Relaxed structures: Cm InGa3N4(010) [wurtzite (11-20)] on I-42d ZnGeAs2(100)

1 cell of InGa3N4(010) on 1 of ZnGeAs2(100), with [001] along [010]; the film is strained by +4.7% and −0.4% in the plane and −1.0% along its normal. The learned potential PET-MAD placed the film on the substrate, for up to three pairs of terminations. DFT then relaxed up to 6 Å on each side of the interface, with the rest of the substrate held and the rest of the film rigid, and the same atoms of each slab alone.

The interface (32 As, 42 Ga, 16 Ge, 14 In, 56 N and 16 Zn atoms), relaxed in r2SCAN+rVV10:
176
Lattice="5.655 0 0 0 11.166 0 0 0 60.48" pbc="T T F"
Ge 5.215 6.124 7.64
Zn 0.009 0.007 9.145
As 1.708 1.556 9.284
As 4.008 9.549 9.443
As 4.843 4.76 9.556
As 0.979 6.553 9.603
Zn 0.159 2.689 10.821
Ge 2.759 0.016 10.862
Zn 2.913 5.554 10.908
Ge 5.576 8.371 10.943
As 4.245 1.413 12.274
As 1.444 4.167 12.316
As 1.402 9.747 12.326
As 4.203 6.988 12.386
Zn 0 0 13.732
Ge 2.828 2.792 13.732
Ge 0 5.583 13.732
Zn 2.828 8.374 13.732
As 1.417 1.396 15.146
As 4.241 4.187 15.143
As 1.41 6.979 15.146
As 4.241 9.77 15.15
Ge 2.828 0 16.56
Zn 0 2.792 16.56
Zn 2.828 5.583 16.56
Ge 0 8.374 16.56
As 4.238 1.396 17.974
As 1.414 4.187 17.977
As 4.245 6.979 17.974
As 1.414 9.77 17.97
Zn 0 0 19.387
Ge 2.828 2.792 19.387
Ge 0 5.583 19.387
Zn 2.828 8.374 19.387
As 1.417 1.396 20.801
As 4.241 4.187 20.798
As 1.41 6.979 20.801
As 4.241 9.77 20.805
Ge 2.828 0 22.215
Zn 0 2.792 22.215
Zn 2.828 5.583 22.215
Ge 0 8.374 22.215
As 4.238 1.396 23.629
As 1.414 4.187 23.632
As 4.245 6.979 23.629
As 1.414 9.77 23.625
Zn 0.056 0.062 25.042
Ge 2.824 2.776 25.047
Ge 0.009 5.593 25.05
Zn 2.795 8.342 25.025
As 4.273 9.764 26.328
As 4.28 4.139 26.445
As 1.462 1.401 26.537
As 1.401 6.987 26.478
Zn 2.822 5.49 27.801
Ge 5.611 8.454 27.842
Ge 2.885 11.021 27.832
Zn 5.647 2.814 27.995
As 4.217 6.98 29.115
As 1.194 10.045 29.263
As 4.21 1.291 29.377
As 1.328 4.445 29.381
Ge 2.181 2.384 30.003
Zn 2.345 7.982 30.13
N 1.209 1.948 31.542
In 5.029 6.567 31.524
Ga 5.101 0.948 31.752
N 1.329 7.486 31.751
Ga 1.002 3.946 31.939
N 4.909 4.509 31.892
Ga 1.032 9.356 32.036
N 5.067 10.239 31.961
In 2.221 1.026 33.237
N 3.992 7.473 33.209
N 4.202 1.805 33.278
Ga 2.219 6.692 33.298
Ga 4.016 3.827 33.367
N 2.163 4.602 33.369
Ga 4.052 9.443 33.368
N 2.198 10.049 33.396
Ga 5.038 1.068 34.929
N 1.155 1.882 34.873
In 4.987 6.602 34.883
N 1.337 7.368 34.933
Ga 1.209 3.873 34.975
N 4.982 4.428 34.994
Ga 1.221 9.37 34.991
N 5.027 10.153 34.996
In 2.165 1.01 36.553
N 4.158 1.768 36.553
Ga 4.068 3.779 36.552
N 2.2 4.569 36.553
Ga 2.2 6.65 36.553
N 3.956 7.47 36.553
Ga 4.066 9.451 36.552
N 2.17 9.999 36.553
Ga 5.027 1.067 38.169
N 1.128 1.887 38.169
Ga 1.239 3.868 38.168
N 4.998 4.416 38.169
In 4.992 6.593 38.17
N 1.33 7.351 38.169
Ga 1.24 9.361 38.168
N 5.027 10.152 38.169
In 2.165 1.01 39.786
N 4.158 1.768 39.785
Ga 4.068 3.779 39.785
N 2.2 4.569 39.785
Ga 2.2 6.65 39.785
N 3.956 7.47 39.785
Ga 4.066 9.451 39.785
N 2.17 9.999 39.785
Ga 5.027 1.067 41.401
N 1.128 1.887 41.401
Ga 1.239 3.868 41.401
N 4.998 4.416 41.401
In 4.992 6.593 41.402
N 1.33 7.351 41.401
Ga 1.24 9.361 41.401
N 5.027 10.152 41.401
In 2.165 1.01 43.018
N 4.158 1.768 43.017
Ga 4.068 3.779 43.017
N 2.2 4.569 43.017
Ga 2.2 6.65 43.017
N 3.956 7.47 43.018
Ga 4.066 9.451 43.017
N 2.17 9.999 43.017
Ga 5.027 1.067 44.633
N 1.128 1.887 44.634
Ga 1.239 3.868 44.633
N 4.998 4.416 44.633
In 4.992 6.593 44.634
N 1.33 7.351 44.633
Ga 1.24 9.361 44.633
N 5.027 10.152 44.633
N 4.158 1.768 46.249
Ga 4.068 3.779 46.249
N 2.2 4.569 46.249
Ga 2.2 6.65 46.249
N 3.956 7.47 46.25
Ga 4.066 9.451 46.249
N 2.17 9.999 46.249
In 2.165 1.01 46.25
Ga 5.027 1.067 47.866
N 1.128 1.887 47.866
Ga 1.239 3.868 47.865
N 4.998 4.416 47.865
In 4.992 6.593 47.866
N 1.33 7.351 47.866
Ga 1.24 9.361 47.865
N 5.027 10.152 47.866
Ga 4.056 3.782 49.432
N 2.198 4.561 49.446
Ga 4.049 9.435 49.442
In 2.152 1.019 49.505
N 4.161 1.772 49.484
Ga 2.215 6.654 49.456
N 3.985 7.452 49.524
N 2.156 10.007 49.464
N 5.029 4.447 51.039
Ga 1.227 3.871 51.089
N 1.347 7.388 51.089
Ga 1.198 9.396 51.111
N 4.999 10.152 51.103
Ga 5.006 1.106 51.155
N 1.125 1.885 51.196
In 5.044 6.606 51.216
Ga 3.861 3.705 52.377
Ga 2.423 6.535 52.445
Ga 3.831 9.265 52.411
N 2.272 4.679 52.514
N 2.157 10.045 52.642
In 2.297 0.922 52.688
N 4.12 1.9 52.69
N 3.984 7.468 52.837

The strained slab of Cm InGa3N4(010) [wurtzite (11-20)] alone (42 Ga, 14 In and 56 N atoms), relaxed in r2SCAN+rVV10:
112
Lattice="5.655 0 0 0 11.166 0 0 0 34.56" pbc="T T F"
N 1.162 1.884 6.653
In 5.12 6.503 6.777
N 1.291 7.473 6.811
N 4.997 4.459 6.85
Ga 5.26 0.948 7.047
N 5.11 10.256 6.975
Ga 1.012 3.679 7.087
Ga 1.04 9.277 7.119
In 2.229 1.022 8.271
Ga 2.187 6.684 8.336
N 3.959 7.467 8.285
N 4.181 1.811 8.403
Ga 4.036 3.818 8.379
N 2.186 4.577 8.392
Ga 4.063 9.45 8.396
N 2.213 10.033 8.448
Ga 5.054 1.077 10.03
N 1.169 1.878 9.964
Ga 1.23 3.861 10.044
N 4.993 4.43 10.028
In 4.989 6.608 9.974
N 1.341 7.359 10.01
N 5.037 10.147 10.045
Ga 1.241 9.369 10.053
In 2.175 1.017 11.622
N 4.168 1.775 11.622
Ga 4.078 3.785 11.621
N 2.21 4.575 11.622
Ga 2.21 6.657 11.622
N 3.966 7.476 11.622
Ga 4.077 9.457 11.621
N 2.181 10.005 11.621
Ga 5.038 1.074 13.238
N 1.139 1.893 13.238
Ga 1.249 3.874 13.237
N 5.008 4.423 13.237
In 5.003 6.6 13.238
N 1.341 7.358 13.238
Ga 1.251 9.368 13.237
N 5.038 10.158 13.238
In 2.175 1.017 14.854
N 4.168 1.775 14.854
Ga 4.078 3.785 14.853
N 2.21 4.575 14.854
Ga 2.21 6.657 14.854
N 3.966 7.476 14.854
Ga 4.077 9.457 14.853
N 2.181 10.005 14.854
Ga 5.038 1.074 16.47
N 1.139 1.893 16.47
Ga 1.249 3.874 16.47
N 5.008 4.423 16.47
In 5.003 6.6 16.471
N 1.341 7.358 16.47
Ga 1.251 9.368 16.47
N 5.038 10.158 16.47
In 2.175 1.017 18.087
N 4.168 1.775 18.086
Ga 4.078 3.785 18.086
N 2.21 4.575 18.086
Ga 2.21 6.657 18.086
N 3.966 7.476 18.086
Ga 4.077 9.457 18.086
N 2.181 10.005 18.086
Ga 5.038 1.074 19.702
N 1.139 1.893 19.703
Ga 1.249 3.874 19.702
N 5.008 4.423 19.702
In 5.003 6.6 19.703
N 1.341 7.358 19.702
Ga 1.251 9.368 19.702
N 5.038 10.158 19.702
In 2.175 1.017 21.319
N 4.168 1.775 21.318
Ga 4.078 3.785 21.318
N 2.21 4.575 21.318
Ga 2.21 6.657 21.318
N 3.966 7.476 21.319
Ga 4.077 9.457 21.318
N 2.181 10.005 21.318
Ga 5.038 1.074 22.934
N 1.139 1.893 22.935
Ga 1.249 3.874 22.934
N 5.008 4.423 22.934
In 5.003 6.6 22.935
N 1.341 7.358 22.934
Ga 1.251 9.368 22.934
N 5.038 10.158 22.934
Ga 4.066 3.789 24.501
N 2.208 4.567 24.515
Ga 2.225 6.66 24.525
Ga 4.06 9.442 24.511
N 2.166 10.013 24.533
In 2.163 1.025 24.574
N 4.171 1.779 24.552
N 3.996 7.459 24.593
N 5.039 4.454 26.108
Ga 5.016 1.113 26.224
Ga 1.237 3.878 26.158
N 1.357 7.395 26.158
Ga 1.208 9.402 26.18
N 5.01 10.158 26.172
N 1.135 1.891 26.264
In 5.055 6.613 26.285
Ga 3.871 3.712 27.445
Ga 2.434 6.541 27.514
Ga 3.842 9.271 27.48
N 2.282 4.685 27.583
N 2.167 10.052 27.711
In 2.307 0.928 27.757
N 4.13 1.906 27.759
N 3.994 7.474 27.906

The interface (32 As, 42 Ga, 16 Ge, 14 In, 56 N and 16 Zn atoms), relaxed in r2SCAN+rVV10:
176
Lattice="5.655 0 0 0 11.166 0 0 0 60.48" pbc="T T F"
As 1.062 0.611 7.883
As 4.942 9.987 7.986
Ge 2.905 10.941 9.38
Zn 0.352 2.243 9.539
Ge 0.466 8.264 9.456
Zn 2.192 6.415 9.734
As 4.122 1.42 10.743
As 1.391 4.216 10.666
As 4.322 7.1 10.719
As 1.526 9.775 11.013
Ge 5.593 5.573 12.148
Zn 5.608 0.058 12.182
Ge 2.806 2.842 12.182
Zn 2.9 8.329 12.275
As 1.417 1.396 13.614
As 4.241 4.187 13.611
As 1.41 6.979 13.614
As 4.241 9.77 13.618
Ge 2.828 0 15.028
Zn 0 2.792 15.028
Zn 2.828 5.583 15.028
Ge 0 8.374 15.028
As 4.238 1.396 16.442
As 1.414 4.187 16.445
As 4.245 6.979 16.442
As 1.414 9.77 16.438
Zn 0 0 17.855
Ge 2.828 2.792 17.855
Ge 0 5.583 17.855
Zn 2.828 8.374 17.855
As 1.417 1.396 19.269
As 4.241 4.187 19.266
As 1.41 6.979 19.269
As 4.241 9.77 19.273
Ge 2.828 0 20.683
Zn 0 2.792 20.683
Zn 2.828 5.583 20.683
Ge 0 8.374 20.683
As 4.238 1.396 22.097
As 1.414 4.187 22.1
As 4.245 6.979 22.097
As 1.414 9.77 22.093
Zn 0 0 23.511
Ge 2.828 2.792 23.511
Ge 0 5.583 23.511
Zn 2.828 8.374 23.511
As 1.477 1.311 24.95
As 4.241 4.183 24.873
As 1.373 7.047 24.926
As 4.285 9.746 24.976
Zn 5.544 2.668 26.219
Zn 2.888 5.684 26.199
Ge 2.912 11.103 26.433
Ge 0.033 8.415 26.468
As 1.414 4.164 27.319
As 4.188 7.004 27.759
As 4.251 1.377 27.865
As 1.469 9.85 28.016
Ge 2.196 2.373 28.8
Ge 5.644 5.356 28.837
Zn 3.186 8.615 29.344
Zn 0.482 0.603 29.449
As 2.981 4.125 30.242
As 1.035 7.127 30.339
In 0.362 4.035 31.198
N 3.832 8.673 31.219
N 0.019 0.229 31.444
Ga 5.635 9.319 31.447
N 3.958 3.161 31.642
Ga 3.668 6.712 31.567
Ga 4.067 1.245 31.732
N 5.606 6.207 31.696
In 2.862 9.509 32.92
Ga 1.029 1.083 33.031
N 1.12 3.048 33.006
N 2.902 0.513 33.066
N 0.871 8.774 33.128
Ga 2.879 3.869 33.153
N 2.81 5.953 33.185
Ga 0.958 6.78 33.235
In 0.069 3.913 34.636
N 3.88 8.683 34.628
N 0.029 0.401 34.677
Ga 3.819 1.167 34.738
N 3.732 3.158 34.746
Ga 3.803 6.697 34.739
Ga 5.652 9.492 34.704
N 0.012 6.09 34.774
N 2.863 0.541 36.314
Ga 0.967 1.09 36.314
N 1.078 3.071 36.314
Ga 2.834 3.89 36.314
N 2.833 5.972 36.314
Ga 0.966 6.762 36.314
N 0.876 8.772 36.314
In 2.869 9.53 36.315
N 0.006 0.389 37.93
Ga 3.793 1.179 37.93
N 3.704 3.189 37.93
In 0.041 3.947 37.931
N 0.036 6.124 37.93
Ga 3.795 6.673 37.93
N 3.905 8.654 37.931
Ga 0.006 9.473 37.93
N 2.863 0.541 39.546
Ga 0.967 1.09 39.546
N 1.078 3.071 39.547
Ga 2.834 3.89 39.546
N 2.833 5.972 39.546
Ga 0.966 6.762 39.546
N 0.876 8.772 39.546
In 2.869 9.53 39.547
N 0.006 0.389 41.162
Ga 3.793 1.179 41.162
N 3.704 3.189 41.163
In 0.041 3.947 41.163
N 0.036 6.124 41.162
Ga 3.795 6.673 41.162
N 3.905 8.654 41.163
Ga 0.006 9.473 41.163
N 2.863 0.541 42.778
Ga 0.967 1.09 42.778
N 1.078 3.071 42.779
Ga 2.834 3.89 42.779
N 2.833 5.972 42.779
Ga 0.966 6.762 42.778
N 0.876 8.772 42.779
In 2.869 9.53 42.779
N 0.006 0.389 44.395
Ga 3.793 1.179 44.394
N 3.704 3.189 44.395
In 0.041 3.947 44.395
N 0.036 6.124 44.394
Ga 3.795 6.673 44.394
N 3.905 8.654 44.395
Ga 0.006 9.473 44.395
N 2.863 0.541 46.011
Ga 0.967 1.09 46.01
N 1.078 3.071 46.011
Ga 2.834 3.89 46.011
N 2.833 5.972 46.011
Ga 0.966 6.762 46.01
N 0.876 8.772 46.011
In 2.869 9.53 46.011
N 0.006 0.389 47.627
Ga 3.793 1.179 47.626
N 3.704 3.189 47.627
In 0.041 3.947 47.628
N 0.036 6.124 47.627
Ga 3.795 6.673 47.626
N 3.905 8.654 47.627
Ga 0.006 9.473 47.627
N 2.878 0.534 49.226
Ga 0.984 1.105 49.203
Ga 2.819 3.887 49.217
N 2.836 5.979 49.207
Ga 0.978 6.758 49.194
N 0.873 8.768 49.245
N 1.048 3.088 49.285
In 2.881 9.522 49.267
N 0.005 6.093 50.8
N 0.034 0.389 50.864
Ga 3.836 1.145 50.872
N 3.686 3.152 50.851
Ga 3.807 6.669 50.85
Ga 0.028 9.434 50.916
In 5.644 3.934 50.977
N 3.909 8.656 50.957
Ga 1.172 6.835 52.138
Ga 1.202 1.276 52.172
Ga 2.61 4.005 52.206
N 2.762 5.862 52.276
N 2.877 0.495 52.404
In 2.737 9.618 52.45
N 0.914 8.641 52.452
N 1.05 3.073 52.599
